Relaxed point defects in AlSiTe3 (P-31m)

Each is one defect in a periodic cell, named by the atoms that it adds and removes. Nearby atoms may have rearranged, and its site needn't be the most stable one. Unless it was free, the lattice is the bulk crystal's, which may come from another functional.

One Te vacancy (Al10Si10Te29, charge -3, atomic moments summing to 0.5 μB), loosely relaxed in r2SCAN+rVV10:
49
Lattice="-3.4315 -5.9436 7.1494 -10.2945 5.9436 0 -10.2945 -5.9436 -7.1494" pbc="T T T"
Al -13.76 -3.922 -7.125
Si -9.927 -5.94 -5.623
Te -11.539 -3.856 -5.433
Te -14.924 -2.012 -5.388
Te -19.35 -5.932 -2.239
Te -12.605 -9.893 -1.837
Te -15.873 -8.078 -1.808
Te -12.681 -5.982 -1.776
Te -9.12 -3.872 -1.767
Te -15.884 -3.818 -1.805
Te -12.494 -2.098 -1.78
Te -16.198 -0.012 -1.793
Te -12.563 2.105 -1.806
Te -19.419 -2.199 -1.745
Te -5.668 -2.058 -1.718
Te -9.289 0.03 -1.743
Si -17.089 -5.956 -1.252
Si -13.754 0 -1.163
Si -10.268 -6.016 -1.105
Si -6.864 0.078 -1.072
Al -20.682 -7.45 -0.055
Al -20.677 -4.51 -0.051
Al -13.657 -8.039 -0.015
Al -13.691 -3.992 -0.023
Al -6.884 -3.969 -0.005
Al -17.227 -2.044 -0.02
Al -10.275 -1.966 0.01
Al -3.438 -1.93 0.04
Al -10.274 2.096 -0.019
Si -17.095 -5.951 1.035
Si -13.745 -0.01 1.117
Si -10.329 -6.04 1.178
Si -6.933 0.107 1.208
Te -14.665 -5.974 1.696
Te -18.34 -3.92 1.75
Te -14.944 -2.125 1.743
Te -11.307 0.028 1.726
Te -11.543 3.879 1.739
Te -11.487 -8.182 1.786
Te -7.878 -5.992 1.777
Te -4.685 -3.868 1.772
Te -11.478 -3.842 1.759
Te -8.048 -2.105 1.766
Te -4.497 0.045 1.83
Te -8.106 2.275 1.755
Te -12.649 -2.016 5.305
Te -9.14 -3.754 5.427
Te -5.856 -5.919 5.503
Si -13.752 0.004 6.37

One interstitial Al atom (Al11Si10Te30, charge +1), relaxed in r2SCAN+rVV10:
51
Lattice="-3.4315 -5.9436 7.1494 -10.2945 5.9436 0 -10.2945 -5.9436 -7.1494" pbc="T T T"
Al -13.737 -3.981 -7.119
Si -10.269 -5.906 -5.979
Te -11.499 -3.817 -5.336
Te -14.951 -2.114 -5.331
Te -18.212 -0.254 -5.099
Te -12.794 -9.722 -2.041
Te -19.522 -6.217 -2.038
Te -19.199 -1.925 -1.978
Te -5.659 -2.124 -1.753
Te -15.997 -8.014 -1.715
Te -12.751 -5.961 -1.717
Te -9.109 -3.872 -1.725
Te -15.958 -3.812 -1.746
Te -12.516 -2.106 -1.738
Te -16.119 0.009 -1.729
Te -9.315 0.004 -1.703
Te -12.473 2.122 -1.713
Al -20.615 -3.982 -1.172
Si -10.325 -5.977 -1.085
Si -17.198 -5.89 -1.108
Si -13.689 0.018 -1.093
Si -6.876 -0.036 -1.097
Al -13.792 -7.888 0.045
Al -6.842 -3.966 0.02
Al -13.719 -3.936 0.047
Al -10.295 -1.986 0.044
Al -3.432 -1.988 0.041
Al -6.857 3.891 0.014
Al -17.107 -1.957 0.062
Al -10.276 1.974 0.067
Si -10.269 -5.961 1.207
Si -17.213 -5.941 1.18
Si -13.696 0.024 1.182
Si -6.848 -0.049 1.179
Al -20.584 -3.931 1.258
Te -7.839 -5.956 1.826
Te -14.775 -5.911 1.794
Te -11.488 -3.838 1.806
Te -4.651 -3.83 1.794
Te -8.052 -2.159 1.803
Te -14.88 -2.078 1.841
Te -11.278 0.016 1.83
Te -4.419 -0.001 1.814
Te -8.053 2.058 1.825
Te -11.479 3.871 1.804
Te -11.694 -7.832 2.139
Te -18.101 -3.767 2.111
Te -5.858 -5.963 5.431
Te -9.085 -3.903 5.385
Te -12.502 -2.119 5.403
Si -13.704 -0.009 6.028

One interstitial Al atom (Al11Si10Te30, charge +3), loosely relaxed in r2SCAN+rVV10:
51
Lattice="-3.4315 -5.9436 7.1494 -10.2945 5.9436 0 -10.2945 -5.9436 -7.1494" pbc="T T T"
Si -10.321 -5.873 -5.916
Te -14.963 -2.159 -5.374
Te -11.542 -3.774 -5.347
Te -18.146 0.085 -5.346
Al -6.934 -3.932 -3.569
Te -12.583 -9.762 -1.78
Te -16.033 -8.059 -1.837
Te -19.607 -6 -1.786
Te -12.739 -5.962 -1.772
Te -9.064 -3.902 -1.764
Te -15.978 -3.832 -1.757
Te -5.719 -2.162 -1.815
Te -19.321 -2.142 -1.805
Te -12.492 -2.111 -1.768
Te -9.364 -0.007 -1.82
Te -16.121 0.073 -1.763
Te -12.494 2.167 -1.788
Si -6.941 -0.012 -1.25
Si -10.305 -6.032 -1.157
Si -13.647 0.041 -1.175
Si -17.188 -5.936 -1.118
Al -13.91 -7.954 -0.098
Al -20.617 -3.994 -0.146
Al -13.727 -3.964 -0.012
Al -17.18 -1.974 -0.003
Al -3.441 1.939 -0.015
Al -10.27 2.007 0.003
Al -6.838 -3.931 0.141
Al -3.201 -2.01 0.143
Al -10.35 -1.816 0.077
Si -6.843 -0.023 1.038
Si -10.228 -5.897 1.141
Si -13.745 0.021 1.111
Si -17.151 -6.025 1.168
Te -11.424 -8.055 1.743
Te -14.707 -5.962 1.748
Te -14.93 -2.099 1.747
Te -4.43 -0.035 1.724
Te -8.027 2.097 1.703
Te -7.814 -5.983 1.792
Te -18.4 -3.899 1.786
Te -11.495 -3.812 1.753
Te -4.596 -3.789 1.789
Te -8.103 -2.067 1.766
Te -11.329 0.072 1.811
Te -11.386 3.85 1.911
Te -9.051 -3.939 5.224
Te -5.825 -5.98 5.438
Te -12.484 -2.1 5.416
Si -13.693 -0.004 6.097
Al -10.153 -2.159 7.007

One interstitial Al atom (Al11Si10Te30, charge -1), loosely relaxed in r2SCAN+rVV10:
51
Lattice="-3.4315 -5.9436 7.1494 -10.2945 5.9436 0 -10.2945 -5.9436 -7.1494" pbc="T T T"
Si -10.284 -5.918 -5.999
Te -11.504 -3.823 -5.376
Te -14.91 -2.127 -5.367
Te -18.141 -0.064 -5.361
Al -6.895 -3.952 -3.563
Te -19.58 -5.969 -1.866
Te -12.55 -9.761 -1.824
Te -15.981 -8.056 -1.807
Te -12.704 -5.917 -1.771
Te -15.924 -3.862 -1.837
Te -9.165 -3.811 -1.821
Te -19.365 -2.109 -1.842
Te -12.509 -2.091 -1.771
Te -5.594 -2.086 -1.804
Te -16.127 -0.056 -1.834
Te -9.3 0.021 -1.795
Te -12.501 2.111 -1.797
Si -17.181 -5.929 -1.171
Si -13.708 0.023 -1.15
Si -10.274 -5.987 -1.133
Si -6.894 -0.024 -1.149
Al -13.786 -7.937 -0.079
Al -20.581 -3.972 -0.085
Al -13.724 -3.945 -0.012
Al -17.164 -1.992 -0.007
Al -10.271 1.998 -0.009
Al -3.446 1.967 -0.003
Al -6.837 -3.975 0.099
Al -3.377 -1.99 0.078
Al -10.302 -1.947 0.063
Si -17.172 -5.977 1.111
Si -13.732 0.005 1.13
Si -6.87 -0.024 1.135
Si -10.234 -5.931 1.151
Te -14.734 -5.965 1.716
Te -11.538 -8.012 1.787
Te -11.52 -3.872 1.802
Te -18.297 -3.831 1.841
Te -4.578 -3.827 1.849
Te -14.875 -2.112 1.809
Te -8.088 -2.099 1.839
Te -11.298 0.019 1.77
Te -4.458 0.009 1.812
Te -8.056 2.1 1.753
Te -11.458 3.853 1.819
Te -7.851 -5.998 1.856
Te -9.097 -3.887 5.33
Te -12.574 -2.099 5.306
Te -5.851 -5.94 5.405
Si -13.712 0.014 6.02
Al -10.277 -2.022 7.048

One interstitial Al atom (Al11Si10Te30, charge -3), loosely relaxed in r2SCAN+rVV10:
51
Lattice="-3.4315 -5.9436 7.1494 -10.2945 5.9436 0 -10.2945 -5.9436 -7.1494" pbc="T T T"
Te -17.765 -0.291 -5.598
Te -14.901 -2.189 -5.537
Si -10.299 -5.799 -5.398
Te -11.73 -3.657 -5.45
Al -8.859 -5.169 -3.494
Te -15.923 -8.065 -1.884
Te -19.561 -6.076 -1.931
Te -12.763 -6.034 -1.815
Te -15.928 -3.864 -1.833
Te -12.556 -2.066 -1.753
Te -16.289 0.034 -1.834
Te -12.57 -9.887 -1.66
Te -19.409 -2.469 -1.706
Te -5.604 -2.092 -1.729
Te -9.374 0.246 -1.727
Te -12.583 2.107 -1.749
Si -10.194 -6.067 -1.645
Te -9.098 -3.277 -1.58
Si -17.167 -5.988 -1.238
Si -13.822 0.013 -1.15
Si -6.95 -0.042 -1.128
Al -13.717 -3.996 -0.077
Al -17.184 -2.033 -0.07
Al -13.718 -7.958 -0.014
Al -20.581 -4.093 0.044
Al -6.935 -3.9 -0.017
Al -3.427 -1.949 0.069
Al -10.289 2.081 0.127
Al -10.426 -1.84 0.186
Si -10.274 -5.979 0.688
Si -17.162 -5.988 1.041
Si -13.797 0.007 1.121
Si -6.901 -0.022 1.157
Te -7.925 -5.978 1.625
Te -11.447 -8.043 1.678
Te -14.738 -5.926 1.71
Te -11.54 -3.984 1.673
Te -14.959 -2.119 1.74
Te -18.293 -3.875 1.785
Te -4.735 -3.849 1.77
Te -4.469 0.027 1.76
Te -8.027 2.111 1.808
Te -8.062 -2.087 1.923
Te -11.395 0.041 1.884
Te -11.58 3.827 1.879
Te -9.079 -3.987 5.249
Te -5.728 -5.972 5.536
Te -12.637 -2.041 5.504
Si -13.669 0.025 6.554
Al -10.205 -2.159 6.93
Al -6.854 -3.956 7.042

One interstitial Al atom (Al11Si10Te30, charge +2, atomic moments summing to 0.5 μB), loosely relaxed in r2SCAN+rVV10:
51
Lattice="-3.4315 -5.9436 7.1494 -10.2945 5.9436 0 -10.2945 -5.9436 -7.1494" pbc="T T T"
Si -10.315 -5.896 -5.955
Te -11.532 -3.795 -5.361
Te -14.945 -2.147 -5.37
Te -18.148 0.012 -5.375
Al -6.919 -3.935 -3.573
Te -12.564 -9.769 -1.788
Te -16.001 -8.061 -1.825
Te -19.602 -5.984 -1.794
Te -12.732 -5.949 -1.782
Te -9.107 -3.865 -1.77
Te -15.962 -3.841 -1.782
Te -19.343 -2.139 -1.8
Te -12.495 -2.111 -1.773
Te -5.657 -2.126 -1.788
Te -16.123 0.019 -1.767
Te -9.34 0.001 -1.802
Te -12.503 2.144 -1.789
Si -10.304 -6.014 -1.152
Si -13.663 0.026 -1.158
Si -6.918 -0.012 -1.204
Si -17.179 -5.939 -1.141
Al -13.851 -7.945 -0.085
Al -20.611 -3.989 -0.106
Al -13.724 -3.96 -0.013
Al -17.169 -1.982 -0.007
Al -10.278 1.996 0.005
Al -3.437 1.951 -0.015
Al -6.845 -3.945 0.099
Al -3.27 -2.002 0.106
Al -10.332 -1.866 0.065
Si -17.156 -6.008 1.143
Si -10.236 -5.907 1.14
Si -13.735 0.014 1.125
Si -6.846 -0.012 1.082
Te -11.478 -8.029 1.75
Te -14.718 -5.958 1.737
Te -4.427 -0.019 1.748
Te -8.042 2.104 1.733
Te -7.817 -5.975 1.788
Te -18.361 -3.865 1.779
Te -11.497 -3.825 1.766
Te -4.609 -3.802 1.784
Te -14.922 -2.101 1.763
Te -8.087 -2.08 1.773
Te -11.311 0.051 1.804
Te -11.42 3.848 1.872
Te -9.075 -3.907 5.282
Te -5.839 -5.974 5.42
Te -12.503 -2.112 5.396
Si -13.703 -0.005 6.062
Al -10.201 -2.094 7.048

One interstitial Al atom (Al11Si10Te30, charge -2, atomic moments summing to 0.4 μB), loosely relaxed in r2SCAN+rVV10:
51
Lattice="-3.4315 -5.9436 7.1494 -10.2945 5.9436 0 -10.2945 -5.9436 -7.1494" pbc="T T T"
Si -10.397 -5.812 -5.462
Te -11.762 -3.641 -5.481
Te -14.928 -2.165 -5.479
Te -17.798 -0.19 -5.411
Al -9.187 -5.242 -3.461
Te -15.973 -8.07 -1.889
Te -19.598 -6.069 -1.825
Te -12.819 -6.052 -1.835
Te -15.945 -3.876 -1.817
Te -8.885 -3.254 -1.798
Te -12.546 -2.102 -1.802
Te -16.197 -0.021 -1.791
Te -12.545 2.103 -1.752
Te -19.389 -2.489 -1.707
Te -5.522 -2.069 -1.729
Te -9.347 0.233 -1.733
Te -12.557 -9.879 -1.642
Si -10.302 -6.217 -1.582
Si -17.181 -5.992 -1.199
Si -13.757 -0.002 -1.149
Si -6.906 -0.034 -1.143
Al -13.725 -3.993 -0.071
Al -6.856 -3.923 -0.063
Al -13.757 -7.943 -0.036
Al -17.145 -2.038 -0.028
Al -10.372 -1.848 0.017
Al -20.586 -4.079 0.094
Al -3.407 -1.936 0.081
Al -10.295 2.066 0.123
Si -10.268 -5.955 0.718
Si -17.17 -5.976 1.079
Si -13.763 0.004 1.128
Si -6.886 -0.025 1.138
Te -7.916 -5.958 1.609
Te -11.495 -3.924 1.604
Te -11.465 -7.992 1.665
Te -14.741 -5.924 1.721
Te -18.3 -3.852 1.793
Te -4.714 -3.856 1.767
Te -14.921 -2.12 1.759
Te -8.073 -2.108 1.811
Te -11.348 0.01 1.823
Te -4.466 0.036 1.77
Te -8.037 2.092 1.817
Te -11.593 3.804 1.887
Te -9.103 -3.928 5.281
Te -5.738 -5.963 5.524
Te -12.603 -2.036 5.541
Si -13.687 0.03 6.506
Al -6.902 -3.945 7.038
Al -10.225 -2.129 7.055

One interstitial Si atom (Al10Si11Te30, charge +2), relaxed in r2SCAN+rVV10:
51
Lattice="-3.4315 -5.9436 7.1494 -10.2945 5.9436 0 -10.2945 -5.9436 -7.1494" pbc="T T T"
Si -10.321 -5.904 -5.963
Te -11.529 -3.798 -5.373
Te -14.946 -2.145 -5.37
Te -18.159 0.002 -5.382
Si -6.901 -3.938 -3.571
Te -12.558 -9.769 -1.783
Te -16.007 -8.061 -1.832
Te -19.608 -5.979 -1.784
Te -12.728 -5.944 -1.789
Te -9.113 -3.864 -1.774
Te -15.968 -3.841 -1.777
Te -19.343 -2.144 -1.785
Te -12.487 -2.112 -1.777
Te -5.633 -2.105 -1.774
Te -16.118 0.001 -1.777
Te -9.334 0.004 -1.795
Te -12.493 2.138 -1.799
Si -13.662 0.024 -1.166
Si -6.912 -0.003 -1.184
Si -10.304 -6.014 -1.148
Si -17.183 -5.942 -1.137
Al -13.853 -7.942 -0.09
Al -20.612 -3.987 -0.086
Al -13.722 -3.962 -0.017
Al -17.166 -1.986 -0.002
Al -10.276 2.001 0.009
Al -3.445 1.953 -0.02
Al -6.844 -3.941 0.082
Al -3.287 -2 0.081
Al -10.327 -1.869 0.061
Si -17.146 -6.012 1.146
Si -10.241 -5.909 1.144
Si -13.735 0.012 1.117
Si -6.846 -0.013 1.102
Te -14.707 -5.961 1.738
Te -4.423 -0.024 1.749
Te -11.492 -8.024 1.754
Te -7.816 -5.971 1.772
Te -18.346 -3.869 1.789
Te -11.498 -3.822 1.766
Te -4.614 -3.806 1.773
Te -14.922 -2.103 1.757
Te -8.088 -2.085 1.774
Te -11.314 0.048 1.8
Te -8.044 2.101 1.754
Te -11.434 3.846 1.861
Te -9.082 -3.891 5.294
Te -5.841 -5.97 5.412
Te -12.501 -2.11 5.392
Si -13.704 -0.006 6.054
Al -10.218 -2.08 7.066

One interstitial Si atom (Al10Si11Te30, charge +4), loosely relaxed in r2SCAN+rVV10:
51
Lattice="-3.4315 -5.9436 7.1494 -10.2945 5.9436 0 -10.2945 -5.9436 -7.1494" pbc="T T T"
Si -10.317 -5.849 -5.892
Te -14.967 -2.167 -5.407
Te -11.552 -3.76 -5.326
Te -18.135 0.106 -5.286
Si -7.026 -3.914 -3.555
Te -16.043 -8.06 -1.864
Te -5.749 -2.175 -1.913
Te -9.389 0.006 -1.878
Te -12.583 -9.765 -1.761
Te -19.612 -6.011 -1.811
Te -12.754 -5.956 -1.795
Te -9.091 -3.902 -1.803
Te -15.982 -3.82 -1.798
Te -19.319 -2.158 -1.836
Te -12.505 -2.102 -1.798
Te -16.147 0.104 -1.789
Te -12.501 2.192 -1.793
Si -6.962 -0.016 -1.332
Si -10.322 -6.062 -1.19
Si -17.189 -5.925 -1.158
Si -13.653 0.057 -1.214
Al -20.594 -4.01 -0.154
Al -13.939 -7.956 -0.115
Al -13.738 -3.953 -0.038
Al -17.201 -2.008 -0.012
Al -10.283 2.017 -0.011
Al -6.835 -3.922 0.109
Al -10.374 -1.767 0.055
Al -3.124 -2.013 0.209
Si -6.823 -0.037 0.964
Si -17.155 -6.029 1.128
Si -10.219 -5.885 1.112
Si -13.764 0.026 1.078
Te -8.007 2.081 1.637
Te -11.417 -8.064 1.721
Te -14.711 -5.953 1.71
Te -11.492 -3.8 1.716
Te -14.932 -2.094 1.732
Te -8.112 -2.056 1.702
Te -4.43 -0.028 1.703
Te -7.806 -5.987 1.763
Te -18.401 -3.908 1.787
Te -4.602 -3.777 1.766
Te -11.345 0.098 1.793
Te -11.341 3.858 1.951
Te -9.028 -3.976 5.132
Te -12.487 -2.1 5.41
Te -5.818 -5.993 5.457
Si -13.685 -0.003 6.121
Al -10.094 -2.224 6.921
Al -6.859 -4.002 7.119

One interstitial Si atom (Al10Si11Te30, charge -2), loosely relaxed in r2SCAN+rVV10:
51
Lattice="-3.4315 -5.9436 7.1494 -10.2945 5.9436 0 -10.2945 -5.9436 -7.1494" pbc="T T T"
Si -10.125 -5.95 -5.823
Te -11.455 -3.869 -5.302
Te -14.753 -2.289 -5.248
Te -18.241 -0.019 -4.648
Te -12.614 -9.693 -1.775
Te -15.892 -8.018 -1.752
Te -12.68 -5.947 -1.791
Te -19.348 -2.112 -1.766
Te -5.574 -2.094 -1.806
Te -9.266 -0.009 -1.79
Te -12.485 2.081 -1.783
Te -15.885 -3.847 -1.733
Te -9.09 -3.803 -1.744
Te -12.501 -2.141 -1.698
Te -16.114 -0.022 -1.721
Si -17.234 -5.933 -1.257
Si -6.823 -0.01 -1.175
Si -10.273 -5.933 -1.118
Si -13.682 -0.015 -1.112
Al -6.959 3.622 -0.21
Al -17.032 -9.855 0.044
Al -6.807 -3.942 -0.028
Al -20.72 -3.607 -0.011
Al -17.099 -2.048 0.041
Al -10.287 -2.007 0.045
Al -3.373 -1.98 0.02
Al -10.285 1.987 -0.009
Al -13.799 -7.818 0.097
Si -20.239 -5.947 0.146
Al -13.748 -4.058 0.103
Si -18.026 -5.945 0.904
Si -6.805 -0.003 1.105
Si -10.268 -5.925 1.163
Si -13.688 -0.01 1.158
Te -14.871 -5.922 1.648
Te -7.977 -2.132 1.742
Te -8.045 2.116 1.727
Te -11.547 -7.986 1.847
Te -7.824 -5.922 1.775
Te -11.479 -3.828 1.818
Te -4.591 -3.838 1.767
Te -14.902 -2.077 1.845
Te -11.26 0.014 1.76
Te -4.39 -0.005 1.78
Te -11.469 3.832 1.789
Te -18.206 -3.673 1.932
Te -9.034 0.01 4.575
Te -8.984 -3.891 5.274
Te -12.614 -2.141 5.272
Te -5.73 -5.941 5.506
Si -13.569 0.018 6.171

One interstitial Si atom (Al10Si11Te30, charge -4), loosely relaxed in r2SCAN+rVV10:
51
Lattice="-3.4315 -5.9436 7.1494 -10.2945 5.9436 0 -10.2945 -5.9436 -7.1494" pbc="T T T"
Al -13.657 -3.99 -7.142
Te -17.67 -0.067 -5.727
Te -14.854 -2.166 -5.458
Si -10.139 -5.96 -5.378
Te -11.598 -3.784 -5.337
Si -8.894 -5.699 -3.433
Te -19.492 -6.102 -2.069
Te -16.304 0.023 -1.935
Te -15.921 -8.094 -1.773
Te -15.939 -3.862 -1.81
Te -19.409 -2.401 -1.79
Te -5.609 -2.076 -1.753
Te -12.534 2.095 -1.752
Te -12.626 -9.869 -1.67
Te -12.91 -5.992 -1.74
Te -12.562 -2.078 -1.746
Te -9.332 0.195 -1.716
Si -10.361 -5.973 -1.629
Te -9.173 -3.393 -1.644
Si -17.18 -5.98 -1.208
Si -13.836 0.019 -1.189
Si -6.906 -0.013 -1.108
Al -6.984 -3.909 -0.108
Al -17.224 -2.001 -0.127
Al -13.771 -3.974 -0.016
Al -20.585 -3.928 -0.042
Al -13.735 -7.982 0.059
Al -3.439 -1.984 0.057
Al -10.372 -1.869 0.142
Al -10.305 2.079 0.114
Si -10.351 -5.954 0.707
Si -17.175 -5.934 1.08
Si -13.777 0.022 1.082
Si -6.891 0.03 1.172
Te -7.979 -5.93 1.587
Te -11.487 -7.995 1.721
Te -11.555 -3.93 1.696
Te -4.775 -3.859 1.715
Te -14.986 -2.066 1.731
Te -14.767 -5.944 1.771
Te -18.214 -3.775 1.817
Te -11.377 0.021 1.843
Te -4.472 0.02 1.797
Te -8.026 2.184 1.787
Te -8.03 -2.086 1.867
Te -11.664 3.775 1.859
Te -9.021 -3.966 5.298
Te -12.586 -2.055 5.487
Te -5.715 -5.991 5.579
Si -13.63 -0.008 6.563
Al -10.164 -2.068 6.932

One interstitial Si atom (Al10Si11Te30, charge +3, atomic moments summing to 0.6 μB), relaxed in r2SCAN+rVV10:
51
Lattice="-3.4315 -5.9436 7.1494 -10.2945 5.9436 0 -10.2945 -5.9436 -7.1494" pbc="T T T"
Si -10.322 -5.884 -5.935
Te -14.952 -2.159 -5.359
Te -11.536 -3.783 -5.35
Te -18.149 0.043 -5.349
Si -6.93 -3.928 -3.563
Te -12.571 -9.768 -1.767
Te -16.026 -8.056 -1.837
Te -19.61 -5.994 -1.775
Te -12.738 -5.954 -1.777
Te -9.089 -3.884 -1.783
Te -15.973 -3.833 -1.768
Te -19.33 -2.149 -1.793
Te -12.489 -2.115 -1.781
Te -5.681 -2.132 -1.807
Te -9.356 -0.006 -1.823
Te -16.124 0.056 -1.768
Te -12.49 2.156 -1.797
Si -10.307 -6.033 -1.154
Si -13.649 0.033 -1.181
Si -6.936 -0.002 -1.23
Si -17.187 -5.934 -1.125
Al -13.898 -7.955 -0.096
Al -20.606 -3.997 -0.111
Al -13.726 -3.96 -0.017
Al -17.181 -1.989 0.002
Al -3.441 1.949 -0.018
Al -10.283 2.005 0.008
Al -6.84 -3.93 0.111
Al -3.233 -2.01 0.112
Al -10.34 -1.83 0.065
Si -10.225 -5.898 1.142
Si -13.742 0.013 1.106
Si -6.841 -0.015 1.059
Si -17.145 -6.027 1.16
Te -14.7 -5.96 1.736
Te -4.424 -0.028 1.728
Te -8.039 2.092 1.726
Te -11.448 -8.045 1.758
Te -7.806 -5.979 1.786
Te -18.372 -3.893 1.804
Te -11.491 -3.812 1.751
Te -4.602 -3.798 1.773
Te -14.925 -2.102 1.753
Te -8.097 -2.072 1.754
Te -11.323 0.066 1.802
Te -11.407 3.852 1.889
Te -9.064 -3.917 5.253
Te -5.84 -5.975 5.427
Te -12.493 -2.106 5.417
Si -13.705 -0.005 6.081
Al -10.171 -2.126 7.052

One interstitial Si atom (Al10Si11Te30, charge +1, atomic moments summing to 0.4 μB), relaxed in r2SCAN+rVV10:
51
Lattice="-3.4315 -5.9436 7.1494 -10.2945 5.9436 0 -10.2945 -5.9436 -7.1494" pbc="T T T"
Si -10.302 -5.903 -5.981
Te -11.52 -3.803 -5.373
Te -14.936 -2.137 -5.374
Te -18.15 -0.017 -5.377
Si -6.901 -3.936 -3.57
Te -12.555 -9.765 -1.798
Te -16.004 -8.061 -1.82
Te -19.607 -5.969 -1.804
Te -12.721 -5.937 -1.779
Te -15.954 -3.851 -1.803
Te -9.126 -3.858 -1.799
Te -19.346 -2.135 -1.806
Te -12.49 -2.109 -1.772
Te -5.612 -2.104 -1.779
Te -16.122 -0.024 -1.804
Te -9.319 0.002 -1.787
Te -12.501 2.128 -1.788
Si -17.186 -5.936 -1.151
Si -13.681 0.021 -1.155
Si -6.9 -0.015 -1.168
Si -10.292 -6.011 -1.143
Al -13.832 -7.943 -0.088
Al -20.604 -3.972 -0.081
Al -13.726 -3.957 -0.014
Al -17.16 -1.986 -0.001
Al -10.275 2.001 -0.006
Al -3.447 1.959 -0.008
Al -6.84 -3.961 0.083
Al -3.324 -1.994 0.087
Al -10.316 -1.894 0.06
Si -17.157 -5.998 1.131
Si -10.227 -5.918 1.143
Si -13.737 0.011 1.129
Si -6.857 -0.018 1.117
Te -14.715 -5.964 1.729
Te -8.056 2.102 1.744
Te -11.502 -8.016 1.775
Te -7.818 -5.978 1.804
Te -18.333 -3.858 1.804
Te -11.5 -3.84 1.77
Te -4.606 -3.812 1.808
Te -14.899 -2.107 1.786
Te -8.092 -2.094 1.788
Te -11.308 0.039 1.789
Te -4.439 -0.006 1.78
Te -11.434 3.853 1.836
Te -9.087 -3.892 5.307
Te -12.526 -2.101 5.349
Te -5.854 -5.957 5.414
Si -13.71 0.002 6.035
Al -10.243 -2.059 7.057

One interstitial Si atom (Al10Si11Te30, charge -1, atomic moments summing to 0.5 μB), loosely relaxed in r2SCAN+rVV10:
51
Lattice="-3.4315 -5.9436 7.1494 -10.2945 5.9436 0 -10.2945 -5.9436 -7.1494" pbc="T T T"
Si -10.208 -5.959 -5.816
Te -11.507 -3.856 -5.301
Te -14.776 -2.241 -5.267
Te -18.267 0.019 -4.799
Te -15.88 -8.08 -1.788
Te -15.911 -3.812 -1.794
Te -5.594 -2.092 -1.79
Te -16.122 -0.009 -1.765
Te -9.287 0.017 -1.767
Te -12.497 2.098 -1.799
Te -12.701 -5.957 -1.749
Te -9.128 -3.816 -1.749
Te -19.374 -2.143 -1.681
Te -12.504 -2.132 -1.739
Te -12.511 -9.756 -1.65
Si -17.189 -5.949 -1.377
Si -6.846 -0.01 -1.16
Si -10.288 -5.945 -1.088
Si -13.693 -0.004 -1.148
Si -19.993 -5.971 -0.077
Al -6.827 -3.961 -0.057
Al -17.075 -9.896 0.031
Al -13.772 -4.009 0.03
Al -17.113 -1.988 0.016
Al -10.311 -1.988 0.025
Al -3.375 -1.981 0.015
Al -10.314 2.014 0.001
Al -6.847 3.601 -0.027
Al -13.793 -7.896 0.06
Al -20.587 -3.652 0.291
Si -17.649 -5.933 0.897
Si -13.72 0.019 1.123
Si -6.829 -0.016 1.12
Si -10.296 -5.895 1.193
Te -14.947 -5.931 1.612
Te -7.991 -2.164 1.711
Te -11.3 0.021 1.737
Te -7.85 -5.926 1.783
Te -11.539 -3.806 1.807
Te -4.624 -3.815 1.752
Te -14.91 -2.061 1.808
Te -4.412 -0.01 1.786
Te -8.064 2.1 1.78
Te -11.502 3.815 1.835
Te -11.585 -7.925 1.935
Te -18.216 -3.689 1.925
Te -9.034 0 4.507
Te -9.004 -3.89 5.31
Te -12.545 -2.126 5.376
Te -5.747 -5.94 5.479
Si -13.609 -0.001 6.194

One interstitial Si atom (Al10Si11Te30, charge -3, atomic moments summing to 0.4 μB), loosely relaxed in r2SCAN+rVV10:
51
Lattice="-3.4315 -5.9436 7.1494 -10.2945 5.9436 0 -10.2945 -5.9436 -7.1494" pbc="T T T"
Te -17.748 -0.187 -5.66
Te -14.887 -2.171 -5.504
Si -10.183 -5.855 -5.392
Te -11.653 -3.721 -5.397
Si -8.996 -5.442 -3.369
Te -19.523 -6.068 -2.005
Te -16.274 0.012 -1.885
Te -15.931 -8.09 -1.836
Te -12.878 -6.008 -1.771
Te -15.944 -3.858 -1.819
Te -5.576 -2.081 -1.75
Te -12.598 -9.872 -1.667
Te -19.429 -2.413 -1.729
Te -12.55 -2.083 -1.74
Te -9.35 0.191 -1.708
Te -12.542 2.097 -1.747
Si -10.337 -6.065 -1.581
Te -9.081 -3.355 -1.632
Si -17.171 -5.986 -1.229
Si -13.82 0.013 -1.169
Si -6.91 -0.033 -1.13
Al -6.914 -3.911 -0.074
Al -17.207 -2.018 -0.086
Al -13.746 -7.961 0.02
Al -20.592 -4.016 0.008
Al -13.764 -3.979 -0.027
Al -3.408 -1.957 0.061
Al -10.398 -1.862 0.128
Al -10.284 2.079 0.11
Si -10.318 -5.96 0.748
Si -17.171 -5.96 1.054
Si -13.779 0.014 1.104
Si -6.882 -0.003 1.151
Te -7.945 -5.951 1.603
Te -11.486 -8.016 1.708
Te -11.55 -3.939 1.69
Te -4.729 -3.841 1.738
Te -14.978 -2.085 1.743
Te -14.762 -5.924 1.752
Te -18.275 -3.835 1.791
Te -11.375 0.022 1.845
Te -4.458 0.025 1.771
Te -8.013 2.14 1.779
Te -8.052 -2.09 1.855
Te -11.583 3.81 1.87
Te -9.058 -3.966 5.267
Te -5.719 -5.982 5.544
Te -12.599 -2.051 5.483
Si -13.654 0.011 6.542
Al -10.191 -2.093 6.916
Al -6.826 -3.975 7.092
